Relaxed structures from a DFT study of a vacancy of Al paired with O in place of N at the 180° domain wall on (21-30) in wurtzite AlN

They can include metastable forms and reference structures, such as a clean host or a free molecule. Learned potentials proposed many of the starting structures, and made any amorphous part.

The defect with the wall at one place (Al107N107O, charge -2), relaxed in r2SCAN+rVV10:
215
Lattice="9.9454 0 0 0 8.2116 0 -0.0002 2.931 27.5021" pbc="T T T"
N 2.654 0.244 0.388
N 7.621 0.246 0.384
Al 4.567 0.257 0.377
Al 9.534 0.257 0.383
N 0.165 1.988 0.728
Al 2.079 1.974 0.716
N 5.137 1.989 0.723
Al 7.051 1.977 0.712
N 2.648 5.532 1.405
Al 4.567 5.534 1.401
N 7.618 5.532 1.403
Al 9.537 5.535 1.404
N 0.176 7.284 1.724
Al 2.063 7.277 1.701
N 5.149 7.284 1.72
Al 7.035 7.278 1.699
N 2.659 2.594 2.397
Al 4.55 2.593 2.383
N 7.631 2.595 2.396
Al 9.522 2.593 2.385
N 0.173 4.347 2.735
N 5.146 4.346 2.734
Al 2.064 4.351 2.72
Al 7.037 4.352 2.72
N 2.654 7.871 3.407
Al 4.55 7.873 3.406
N 7.626 7.872 3.406
Al 9.522 7.874 3.408
N 0.167 1.42 3.748
Al 2.065 1.417 3.744
N 5.14 1.42 3.747
Al 7.038 1.418 3.743
N 2.654 4.935 4.421
Al 4.551 4.935 4.423
N 7.626 4.936 4.421
Al 9.523 4.935 4.423
N 0.167 6.695 4.757
Al 2.066 6.696 4.755
N 5.14 6.695 4.757
Al 7.038 6.696 4.756
N 2.654 2.004 5.438
Al 4.553 2.004 5.44
N 7.626 2.005 5.438
Al 9.525 2.004 5.44
N 0.167 3.764 5.773
Al 2.064 3.764 5.773
N 5.14 3.764 5.774
Al 7.037 3.765 5.774
N 2.654 7.28 6.446
N 7.626 7.28 6.448
Al 4.552 7.282 6.452
Al 9.524 7.283 6.45
N 0.167 0.828 6.787
Al 2.064 0.826 6.789
N 5.14 0.828 6.789
Al 7.037 0.827 6.792
Al 4.552 4.348 7.476
Al 9.524 4.349 7.475
N 2.66 4.353 7.46
N 7.632 4.353 7.462
N 0.173 6.106 7.793
Al 2.063 6.107 7.81
N 5.146 6.105 7.797
Al 7.036 6.108 7.814
N 2.663 1.415 8.474
Al 4.55 1.422 8.497
N 7.635 1.416 8.477
Al 9.522 1.422 8.495
N 0.162 3.166 8.786
Al 2.08 3.163 8.792
N 5.135 3.167 8.791
Al 7.054 3.166 8.797
N 2.653 6.711 9.466
Al 4.567 6.724 9.48
N 7.62 6.713 9.472
Al 9.534 6.725 9.474
Al 2.078 8.441 9.817
Al 7.051 8.444 9.823
N 0.166 8.453 9.805
N 5.138 8.455 9.811
Al 0.265 3.774 10.58
N 2.182 3.762 10.556
Al 5.239 3.774 10.585
N 7.153 3.764 10.564
Al 2.755 5.492 10.911
N 4.669 5.507 10.894
Al 7.727 5.495 10.924
N 9.641 5.507 10.877
N 2.183 9.05 11.577
Al 0.261 9.055 11.605
Al 5.235 9.053 11.611
N 7.153 9.052 11.585
Al 2.761 2.584 11.907
N 4.649 2.59 11.896
Al 7.738 2.586 11.916
N 9.622 2.59 11.887
Al 0.276 6.111 12.565
N 2.167 6.113 12.556
Al 5.248 6.107 12.586
N 7.135 6.112 12.577
Al 2.758 7.865 12.92
N 4.648 7.86 12.908
Al 7.731 7.868 12.931
N 9.62 7.857 12.891
Al 0.258 3.183 13.621
N 2.162 3.175 13.581
Al 5.241 3.178 13.618
N 7.137 3.178 13.595
Al 2.745 4.935 13.938
N 4.644 4.936 13.915
N 9.623 4.949 13.874
Al 7.737 4.935 13.966
Al 0.263 8.436 14.616
N 2.162 8.442 14.591
Al 5.233 8.446 14.63
N 7.125 8.452 14.606
N 4.64 1.99 14.934
N 9.619 1.962 14.905
Al 2.739 1.991 14.953
Al 7.732 2.002 14.976
Al 0.238 5.507 15.642
N 2.145 5.529 15.594
Al 5.231 5.516 15.639
N 7.112 5.523 15.635
N 9.607 7.28 15.94
Al 2.731 7.273 15.974
N 4.629 7.275 15.96
Al 7.72 7.271 15.977
Al 0.234 2.604 16.648
N 2.143 2.561 16.622
Al 5.228 2.583 16.652
N 7.109 2.575 16.657
N 9.569 4.28 16.775
N 4.625 4.319 16.91
Al 2.659 4.329 16.95
Al 7.788 4.333 16.984
N 2.138 7.869 17.64
Al 0.228 7.841 17.681
N 7.107 7.835 17.654
Al 5.224 7.86 17.67
Al 2.72 9.619 17.996
N 4.623 9.624 17.994
Al 7.727 9.599 18
N 9.607 9.629 17.972
N 2.61 4.919 18.676
Al 4.593 4.921 18.678
O 7.249 4.914 18.676
Al 2.654 6.713 19.021
Al 7.79 6.678 19.014
N 4.622 6.75 19.031
N 9.578 6.844 19.048
Al 0.222 10.202 19.695
N 2.137 10.17 19.697
Al 5.226 10.199 19.692
N 7.112 10.199 19.681
Al 7.793 3.739 20.026
Al 2.652 3.721 20.054
N 4.623 3.701 20.09
N 9.576 3.616 20.186
Al 0.233 7.245 20.686
N 2.143 7.269 20.741
Al 5.229 7.269 20.703
N 7.112 7.253 20.713
Al 2.731 9.022 21.047
Al 7.739 9.021 21.025
N 4.634 9.026 21.066
N 9.618 9.002 21.099
Al 0.236 4.323 21.706
Al 5.232 4.335 21.716
N 7.114 4.35 21.721
N 2.144 4.338 21.762
Al 2.735 6.091 22.057
N 4.633 6.094 22.077
Al 7.724 6.096 22.05
N 9.61 6.088 22.099
Al 0.253 9.632 22.738
Al 5.234 9.623 22.732
N 7.131 9.621 22.745
N 2.16 9.624 22.764
Al 7.738 3.173 23.049
Al 2.747 3.17 23.079
N 4.645 3.168 23.104
N 9.621 3.169 23.147
Al 0.263 6.688 23.748
Al 5.237 6.687 23.743
N 2.163 6.687 23.778
N 7.132 6.689 23.77
Al 2.753 8.445 24.085
N 4.651 8.446 24.113
Al 7.732 8.448 24.076
N 9.625 8.446 24.125
Al 0.273 3.76 24.79
N 2.166 3.764 24.799
Al 5.247 3.756 24.77
N 7.135 3.763 24.779
Al 2.761 5.516 25.112
N 4.651 5.513 25.125
Al 7.735 5.516 25.104
N 9.623 5.517 25.138
Al 0.277 9.044 25.794
N 2.165 9.037 25.805
Al 5.252 9.043 25.788
N 7.138 9.039 25.798
Al 2.751 10.785 26.095
N 4.671 10.788 26.119
Al 7.726 10.789 26.084
N 9.645 10.787 26.133
Al 0.266 6.137 26.784
N 2.182 6.121 26.802
Al 5.239 6.135 26.776
N 7.152 6.122 26.796
Al 2.753 7.853 27.116
N 4.668 7.865 27.137
Al 7.726 7.854 27.112
N 9.64 7.866 27.143

The defect with the wall at one place (Al107N107O, charge -2), relaxed in r2SCAN+rVV10:
215
Lattice="9.9454 0 0 0 8.2116 0 -0.0002 2.931 27.5021" pbc="T T T"
N 2.633 0.245 0.371
N 7.604 0.244 0.369
Al 4.547 0.256 0.395
Al 9.521 0.256 0.39
N 0.144 1.99 0.688
Al 2.059 1.976 0.731
N 5.119 1.988 0.708
Al 7.032 1.974 0.727
N 2.633 5.532 1.392
Al 4.551 5.533 1.42
N 7.603 5.532 1.389
Al 9.526 5.537 1.415
N 0.164 7.284 1.698
Al 2.048 7.278 1.723
N 5.137 7.282 1.707
Al 7.025 7.278 1.721
N 2.652 2.592 2.382
Al 4.539 2.588 2.402
N 7.618 2.595 2.378
Al 9.511 2.593 2.377
N 0.166 4.34 2.702
Al 2.056 4.348 2.739
N 5.138 4.343 2.721
Al 7.028 4.349 2.734
N 2.648 7.869 3.4
Al 4.543 7.87 3.428
N 7.626 7.869 3.397
Al 9.53 7.876 3.433
N 0.158 1.432 3.688
N 5.147 1.414 3.733
Al 2.048 1.416 3.774
Al 7.044 1.415 3.761
N 2.658 4.933 4.411
Al 4.548 4.931 4.441
N 7.626 4.928 4.409
Al 9.528 4.917 4.429
N 0.163 6.656 4.719
N 5.151 6.689 4.748
Al 2.054 6.695 4.785
Al 7.05 6.691 4.772
N 2.681 2.004 5.429
N 7.629 2.002 5.438
Al 4.558 1.994 5.454
Al 9.548 1.984 5.463
Al 2.071 3.75 5.79
N 0.178 3.758 5.751
N 5.156 3.757 5.768
Al 7.05 3.755 5.781
N 2.683 7.263 6.453
Al 4.561 7.275 6.467
N 7.631 7.27 6.456
Al 9.552 7.303 6.463
N 0.218 0.761 6.591
Al 2.005 0.821 6.813
N 5.174 0.818 6.781
Al 7.08 0.816 6.793
N 2.683 4.331 7.46
Al 4.561 4.335 7.479
N 7.638 4.321 7.459
Al 9.562 4.315 7.495
N 0.174 6.107 7.779
Al 2.064 6.087 7.808
N 5.167 6.094 7.805
Al 7.063 6.083 7.806
N 2.684 1.399 8.484
Al 4.565 1.403 8.486
O 7.39 1.399 8.483
Al 2.004 3.14 8.817
N 5.176 3.167 8.825
Al 7.085 3.16 8.82
N 0.209 3.315 8.853
N 2.679 6.672 9.496
Al 4.561 6.685 9.496
N 7.64 6.679 9.491
Al 9.565 6.692 9.499
Al 2.001 8.446 9.817
N 5.176 8.436 9.845
Al 7.087 8.433 9.833
N 0.211 8.311 9.986
N 2.682 3.748 10.528
N 7.631 3.735 10.521
Al 9.554 3.722 10.482
Al 4.561 3.751 10.504
Al 2.045 5.502 10.83
Al 7.062 5.505 10.84
N 0.158 5.482 10.899
N 5.162 5.51 10.862
N 2.679 9.038 11.541
Al 4.558 9.03 11.515
N 7.63 9.039 11.533
Al 9.55 9.017 11.499
Al 2.067 2.575 11.85
N 0.175 2.569 11.9
N 5.153 2.579 11.882
Al 7.047 2.578 11.863
Al 4.55 6.102 12.531
Al 9.535 6.113 12.54
N 2.654 6.104 12.553
N 7.627 6.103 12.558
N 0.159 7.864 12.947
Al 2.047 7.867 12.855
N 5.147 7.86 12.896
Al 7.043 7.864 12.867
Al 4.545 3.17 13.546
N 2.651 3.17 13.577
N 7.625 3.17 13.578
Al 9.527 3.17 13.55
N 0.161 4.929 13.928
Al 2.054 4.929 13.881
N 5.135 4.928 13.913
Al 7.033 4.928 13.886
Al 4.54 8.448 14.567
N 2.652 8.455 14.586
N 7.619 8.458 14.591
Al 9.513 8.454 14.591
N 0.162 1.999 14.942
Al 2.052 1.996 14.909
N 5.135 1.994 14.927
Al 7.025 1.998 14.913
N 2.648 5.52 15.604
Al 4.534 5.524 15.59
N 7.62 5.519 15.605
Al 9.509 5.526 15.597
N 0.14 7.27 15.937
Al 2.06 7.27 15.89
N 5.116 7.27 15.918
Al 7.035 7.268 15.893
N 2.633 2.603 16.601
Al 4.547 2.616 16.579
N 7.604 2.602 16.604
Al 9.52 2.618 16.588
N 0.144 4.348 16.948
Al 2.059 4.335 16.917
N 5.119 4.347 16.939
Al 7.033 4.335 16.918
Al 0.251 7.881 17.69
N 2.164 7.87 17.692
Al 5.219 7.88 17.68
N 7.133 7.868 17.691
Al 2.736 9.601 18.02
N 4.65 9.613 18.029
Al 7.707 9.599 18.021
N 9.62 9.613 18.035
Al 0.248 4.948 18.711
N 2.167 4.944 18.711
Al 5.219 4.946 18.707
N 7.138 4.944 18.71
Al 2.751 6.69 19.006
N 4.638 6.696 19.025
Al 7.723 6.69 19.006
N 9.61 6.697 19.031
Al 0.264 10.217 19.692
N 2.155 10.219 19.703
Al 5.236 10.216 19.69
N 7.127 10.218 19.704
Al 2.749 3.764 20.027
N 4.641 3.759 20.041
Al 7.721 3.764 20.027
N 9.613 3.76 20.043
Al 0.263 7.286 20.715
N 2.16 7.284 20.714
Al 5.236 7.285 20.713
N 7.132 7.284 20.713
Al 2.748 9.042 21.052
N 4.646 9.044 21.055
Al 7.721 9.041 21.052
N 9.619 9.044 21.056
Al 0.263 4.348 21.732
N 2.16 4.348 21.73
Al 5.235 4.347 21.731
N 7.132 4.347 21.729
Al 2.747 6.109 22.064
N 4.647 6.108 22.065
Al 7.72 6.108 22.064
N 9.619 6.108 22.066
Al 0.261 9.628 22.749
N 2.16 9.628 22.747
Al 5.233 9.627 22.749
N 7.132 9.628 22.746
Al 2.749 3.177 23.083
N 4.646 3.177 23.083
Al 7.721 3.177 23.082
N 9.619 3.177 23.082
Al 0.262 6.695 23.76
N 2.16 6.692 23.757
Al 5.234 6.694 23.762
N 7.132 6.692 23.756
Al 2.749 8.451 24.1
N 4.646 8.452 24.099
Al 7.722 8.45 24.1
N 9.619 8.453 24.097
Al 0.262 3.761 24.785
N 2.154 3.765 24.771
Al 5.234 3.76 24.786
N 7.126 3.765 24.771
Al 2.75 5.52 25.123
N 4.641 5.517 25.108
Al 7.722 5.519 25.122
N 9.613 5.518 25.104
Al 0.264 9.047 25.805
N 2.151 9.04 25.787
Al 5.236 9.046 25.807
N 7.123 9.039 25.785
Al 2.732 10.79 26.107
N 4.652 10.791 26.102
Al 7.705 10.788 26.105
N 9.623 10.791 26.098
Al 0.251 6.138 26.785
N 2.165 6.125 26.781
Al 5.22 6.135 26.793
N 7.134 6.123 26.781
Al 2.735 7.856 27.133
N 4.649 7.866 27.122
Al 7.707 7.854 27.13
N 9.619 7.867 27.116

The defect with the wall at one place (Al107N107O, charge -2), relaxed in r2SCAN+rVV10:
215
Lattice="9.9454 0 0 0 8.2116 0 -0.0002 2.931 27.5021" pbc="T T T"
N 2.645 0.246 0.373
N 7.616 0.246 0.373
Al 4.559 0.258 0.382
Al 9.531 0.259 0.382
N 0.157 1.99 0.713
Al 2.072 1.976 0.719
N 5.13 1.99 0.714
Al 7.045 1.976 0.72
N 2.64 5.533 1.392
Al 4.56 5.535 1.407
N 7.611 5.532 1.393
Al 9.531 5.536 1.405
N 0.17 7.285 1.706
Al 2.057 7.278 1.704
N 5.143 7.285 1.708
Al 7.029 7.279 1.706
N 2.654 2.595 2.385
Al 4.544 2.593 2.389
N 7.626 2.595 2.387
Al 9.517 2.594 2.388
N 0.168 4.348 2.717
N 5.14 4.347 2.722
Al 2.059 4.352 2.723
Al 7.031 4.353 2.726
N 2.649 7.872 3.393
Al 4.545 7.874 3.412
N 7.621 7.872 3.395
Al 9.518 7.875 3.41
N 0.163 1.42 3.734
Al 2.06 1.417 3.749
N 5.136 1.42 3.737
Al 7.034 1.418 3.753
N 2.651 4.937 4.406
Al 4.547 4.936 4.428
N 7.622 4.937 4.412
Al 9.518 4.939 4.42
N 0.163 6.697 4.742
N 5.136 6.696 4.748
Al 2.062 6.697 4.759
Al 7.035 6.698 4.764
N 2.651 2.003 5.427
Al 4.551 2.002 5.448
N 7.623 2.004 5.433
Al 9.523 2.003 5.447
N 0.165 3.765 5.743
Al 2.061 3.764 5.771
N 5.14 3.763 5.759
Al 7.035 3.764 5.782
N 2.652 7.281 6.435
N 7.624 7.282 6.441
Al 4.55 7.283 6.46
Al 9.523 7.287 6.456
N 0.162 0.83 6.779
Al 2.057 0.827 6.797
N 5.142 0.828 6.783
Al 7.039 0.829 6.808
N 2.667 4.354 7.438
Al 4.553 4.346 7.476
Al 9.523 4.347 7.46
N 7.629 4.352 7.458
N 0.171 6.097 7.772
Al 2.06 6.101 7.808
N 5.146 6.102 7.789
Al 7.035 6.107 7.82
N 2.666 1.412 8.468
Al 4.549 1.42 8.507
N 7.635 1.417 8.486
Al 9.526 1.429 8.526
N 0.179 3.175 8.733
Al 2.073 3.166 8.778
N 5.136 3.167 8.778
Al 7.056 3.168 8.817
N 2.656 6.7 9.453
Al 4.563 6.714 9.486
N 7.615 6.71 9.47
Al 9.536 6.707 9.472
N 0.182 8.413 9.771
Al 2.068 8.424 9.81
N 5.138 8.442 9.804
Al 7.053 8.443 9.843
N 2.173 3.769 10.53
Al 0.249 3.758 10.579
Al 5.227 3.773 10.585
N 7.116 3.769 10.583
Al 2.732 5.489 10.914
N 4.646 5.504 10.904
Al 7.729 5.482 10.921
N 9.633 5.503 10.877
N 2.175 9.022 11.566
Al 5.221 9.044 11.61
N 7.115 9.04 11.615
Al 0.244 9.064 11.594
N 9.563 2.511 11.663
N 4.629 2.561 11.83
Al 2.69 2.564 11.859
Al 7.795 2.565 11.889
Al 0.241 6.083 12.597
N 2.143 6.114 12.559
Al 5.239 6.103 12.588
N 7.117 6.082 12.574
Al 7.738 7.843 12.917
Al 2.733 7.859 12.914
N 4.627 7.858 12.921
N 9.614 7.867 12.89
N 2.618 3.159 13.591
Al 4.598 3.165 13.603
O 7.261 3.156 13.592
Al 7.799 4.916 13.933
Al 2.66 4.953 13.94
N 4.63 4.993 13.949
N 9.588 5.084 13.963
Al 0.229 8.439 14.617
N 2.142 8.408 14.616
Al 5.234 8.437 14.617
N 7.119 8.437 14.602
Al 7.798 1.978 14.942
N 4.629 1.94 15.008
Al 2.654 1.962 14.97
N 9.583 1.855 15.1
Al 0.237 5.484 15.604
Al 5.234 5.508 15.622
N 7.117 5.492 15.63
N 2.147 5.509 15.659
Al 7.743 7.26 15.944
N 9.621 7.24 16.017
Al 2.734 7.262 15.967
N 4.638 7.264 15.986
Al 0.239 2.563 16.623
Al 5.235 2.574 16.635
N 7.118 2.588 16.639
N 2.147 2.577 16.681
Al 2.737 4.331 16.976
N 4.636 4.333 16.996
Al 7.726 4.335 16.969
N 9.612 4.327 17.017
Al 5.236 7.862 17.65
Al 0.255 7.871 17.655
N 2.16 7.863 17.682
N 7.131 7.86 17.663
Al 2.745 9.62 18.001
N 4.645 9.617 18.023
Al 7.736 9.623 17.971
N 9.621 9.618 18.065
Al 0.261 4.928 18.668
N 2.162 4.929 18.696
Al 5.235 4.927 18.663
N 7.131 4.931 18.688
Al 2.749 6.688 19.008
N 4.648 6.687 19.029
Al 7.728 6.691 18.999
N 9.622 6.687 19.041
Al 0.268 10.212 19.705
N 2.168 10.211 19.721
Al 5.241 10.209 19.686
N 7.136 10.21 19.7
Al 2.754 3.758 20.027
N 4.651 3.757 20.045
Al 7.728 3.757 20.019
N 9.624 3.761 20.057
Al 0.267 7.28 20.706
N 2.167 7.279 20.726
Al 5.243 7.277 20.7
N 7.139 7.279 20.718
Al 2.758 9.037 21.047
Al 7.73 9.039 21.036
N 4.655 9.035 21.064
N 9.626 9.036 21.078
Al 0.27 4.348 21.724
N 2.168 4.348 21.74
Al 5.244 4.345 21.718
N 7.14 4.346 21.734
Al 2.758 6.106 22.06
N 4.655 6.104 22.074
Al 7.73 6.106 22.055
N 9.627 6.106 22.081
Al 0.271 9.625 22.748
Al 5.244 9.624 22.74
N 2.171 9.626 22.758
N 7.142 9.626 22.751
Al 2.76 3.175 23.074
N 4.656 3.174 23.089
Al 7.733 3.175 23.071
N 9.629 3.175 23.094
Al 0.272 6.694 23.756
N 2.171 6.691 23.768
Al 5.245 6.693 23.752
N 7.143 6.691 23.764
Al 2.761 8.448 24.093
Al 7.733 8.449 24.089
N 4.658 8.45 24.107
N 9.63 8.451 24.112
Al 0.274 3.76 24.778
N 2.166 3.765 24.778
Al 5.247 3.759 24.775
N 7.138 3.764 24.776
Al 2.762 5.518 25.115
N 4.653 5.516 25.116
Al 7.734 5.518 25.113
N 9.625 5.516 25.119
Al 0.276 9.046 25.799
N 2.163 9.039 25.794
Al 5.249 9.045 25.797
N 7.136 9.039 25.792
Al 2.747 10.788 26.095
N 4.667 10.791 26.107
Al 7.719 10.789 26.094
N 9.639 10.792 26.109
Al 0.261 6.136 26.784
N 2.176 6.122 26.789
Al 5.234 6.135 26.783
N 7.149 6.122 26.788
Al 2.748 7.854 27.12
N 4.662 7.866 27.127
Al 7.719 7.854 27.12
N 9.633 7.866 27.128

The defect with the wall at one place (Al107N107O, charge -2), relaxed in r2SCAN+rVV10:
215
Lattice="9.9454 0 0 0 8.2116 0 -0.0002 2.931 27.5021" pbc="T T T"
N 2.642 0.246 0.372
N 7.614 0.246 0.373
Al 4.556 0.258 0.381
Al 9.528 0.259 0.381
N 0.154 1.991 0.712
Al 2.069 1.976 0.717
N 5.127 1.99 0.712
Al 7.042 1.976 0.718
N 2.637 5.533 1.391
Al 4.557 5.536 1.406
N 7.608 5.533 1.392
Al 9.528 5.537 1.404
N 0.167 7.285 1.706
Al 2.053 7.279 1.703
N 5.139 7.285 1.708
Al 7.026 7.279 1.704
N 2.65 2.597 2.382
Al 4.54 2.594 2.387
N 7.622 2.597 2.384
Al 9.513 2.595 2.385
N 0.164 4.349 2.717
N 5.136 4.348 2.722
Al 2.055 4.353 2.721
Al 7.027 4.354 2.725
N 2.645 7.873 3.391
Al 4.541 7.875 3.41
N 7.617 7.873 3.394
Al 9.514 7.876 3.408
N 0.158 1.421 3.73
Al 2.056 1.419 3.745
N 5.132 1.421 3.734
Al 7.029 1.42 3.749
N 2.646 4.939 4.404
Al 4.542 4.938 4.426
N 7.617 4.939 4.41
Al 9.513 4.941 4.419
N 0.158 6.699 4.741
N 5.132 6.698 4.747
Al 2.057 6.699 4.758
Al 7.03 6.7 4.763
N 2.647 2.005 5.421
Al 4.544 2.005 5.443
N 7.618 2.007 5.427
Al 9.516 2.006 5.439
N 0.16 3.765 5.743
Al 2.056 3.765 5.77
N 5.133 3.764 5.758
Al 7.029 3.766 5.781
N 2.647 7.285 6.434
N 7.619 7.287 6.441
Al 4.546 7.285 6.461
Al 9.518 7.288 6.457
N 0.159 0.835 6.771
Al 2.054 0.832 6.792
N 5.136 0.833 6.778
Al 7.033 0.836 6.804
N 2.654 4.351 7.437
Al 4.548 4.351 7.469
N 7.615 4.351 7.455
Al 9.513 4.352 7.452
N 0.16 6.103 7.773
Al 2.055 6.103 7.801
N 5.136 6.109 7.79
Al 7.03 6.109 7.815
N 2.658 1.419 8.461
Al 4.549 1.416 8.501
N 7.628 1.424 8.478
Al 9.523 1.421 8.51
N 0.17 3.183 8.754
Al 2.049 3.176 8.808
N 5.139 3.174 8.796
Al 7.032 3.179 8.851
N 2.665 6.686 9.469
Al 4.545 6.702 9.515
N 7.624 6.697 9.49
Al 9.515 6.691 9.502
N 0.174 8.413 9.762
Al 2.07 8.428 9.796
N 5.14 8.443 9.802
Al 7.058 8.452 9.834
N 2.631 3.787 10.451
Al 4.547 3.783 10.492
N 7.603 3.787 10.499
Al 9.549 3.78 10.48
N 0.16 5.523 10.797
Al 2.057 5.51 10.824
N 5.117 5.52 10.821
Al 7.035 5.501 10.84
N 2.183 9.004 11.554
N 7.141 9.044 11.607
Al 0.261 9.051 11.587
Al 5.237 9.064 11.606
N 9.675 2.52 11.734
Al 7.856 2.54 11.939
Al 2.607 2.559 11.887
N 4.65 2.558 11.854
Al 0.236 6.085 12.626
N 2.172 6.115 12.581
Al 5.221 6.111 12.623
N 7.126 6.084 12.606
Al 7.745 7.832 12.914
Al 2.75 7.853 12.908
N 4.638 7.867 12.917
N 9.617 7.861 12.888
O 7.286 3.149 13.598
N 2.607 3.159 13.605
Al 4.591 3.158 13.598
Al 7.806 4.915 13.928
Al 2.665 4.952 13.942
N 4.625 4.984 13.957
N 9.592 5.07 13.97
Al 0.236 8.436 14.617
N 2.149 8.406 14.612
Al 5.241 8.441 14.618
N 7.126 8.437 14.601
N 4.629 1.94 15.013
Al 2.655 1.957 14.978
Al 7.804 1.972 14.955
N 9.589 1.847 15.11
Al 0.243 5.478 15.609
Al 5.239 5.504 15.626
N 7.121 5.487 15.631
N 2.151 5.506 15.664
Al 7.746 7.256 15.944
N 9.625 7.235 16.017
Al 2.738 7.259 15.966
N 4.642 7.262 15.985
Al 0.243 2.56 16.63
Al 5.237 2.572 16.638
N 7.12 2.585 16.644
N 2.15 2.575 16.688
Al 2.74 4.329 16.979
N 4.638 4.332 16.999
Al 7.728 4.333 16.971
N 9.614 4.324 17.02
Al 0.257 7.868 17.655
N 2.163 7.861 17.682
Al 5.239 7.86 17.65
N 7.134 7.857 17.663
Al 2.749 9.617 18.005
N 4.648 9.615 18.026
Al 7.739 9.62 17.975
N 9.623 9.614 18.069
Al 0.264 4.926 18.67
N 2.164 4.928 18.699
Al 5.238 4.925 18.666
N 7.133 4.929 18.69
Al 2.751 6.687 19.009
N 4.65 6.685 19.03
Al 7.73 6.688 19
N 9.625 6.685 19.042
Al 0.27 10.21 19.708
N 2.169 10.209 19.724
Al 5.243 10.207 19.688
N 7.137 10.208 19.702
Al 2.756 3.757 20.029
N 4.653 3.755 20.047
Al 7.73 3.755 20.02
N 9.625 3.759 20.059
Al 0.269 7.278 20.707
N 2.168 7.277 20.726
Al 5.244 7.275 20.701
N 7.14 7.277 20.718
Al 2.759 9.035 21.049
Al 7.731 9.037 21.038
N 4.656 9.033 21.066
N 9.627 9.034 21.081
Al 0.271 4.347 21.726
N 2.169 4.346 21.741
Al 5.245 4.344 21.719
N 7.141 4.345 21.735
Al 2.758 6.104 22.061
N 4.656 6.103 22.075
Al 7.731 6.105 22.056
N 9.628 6.105 22.081
Al 0.271 9.624 22.749
Al 5.245 9.623 22.741
N 2.171 9.625 22.76
N 7.142 9.625 22.752
Al 2.76 3.173 23.075
N 4.656 3.173 23.09
Al 7.733 3.174 23.072
N 9.629 3.174 23.095
Al 0.272 6.693 23.756
N 2.17 6.69 23.768
Al 5.245 6.692 23.752
N 7.142 6.69 23.764
Al 2.761 8.448 24.094
N 4.657 8.449 24.108
Al 7.733 8.448 24.09
N 9.629 8.45 24.113
Al 0.273 3.76 24.778
N 2.165 3.764 24.779
Al 5.246 3.759 24.775
N 7.137 3.764 24.776
Al 2.761 5.517 25.115
N 4.652 5.515 25.116
Al 7.733 5.518 25.113
N 9.624 5.516 25.118
Al 0.275 9.046 25.8
N 2.162 9.039 25.794
Al 5.248 9.045 25.797
N 7.134 9.039 25.792
Al 2.745 10.788 26.095
N 4.665 10.791 26.107
Al 7.717 10.788 26.094
N 9.637 10.791 26.109
Al 0.259 6.137 26.783
N 2.174 6.122 26.788
Al 5.232 6.136 26.782
N 7.147 6.122 26.787
Al 2.746 7.854 27.12
N 4.66 7.866 27.127
Al 7.717 7.854 27.119
N 9.631 7.866 27.128
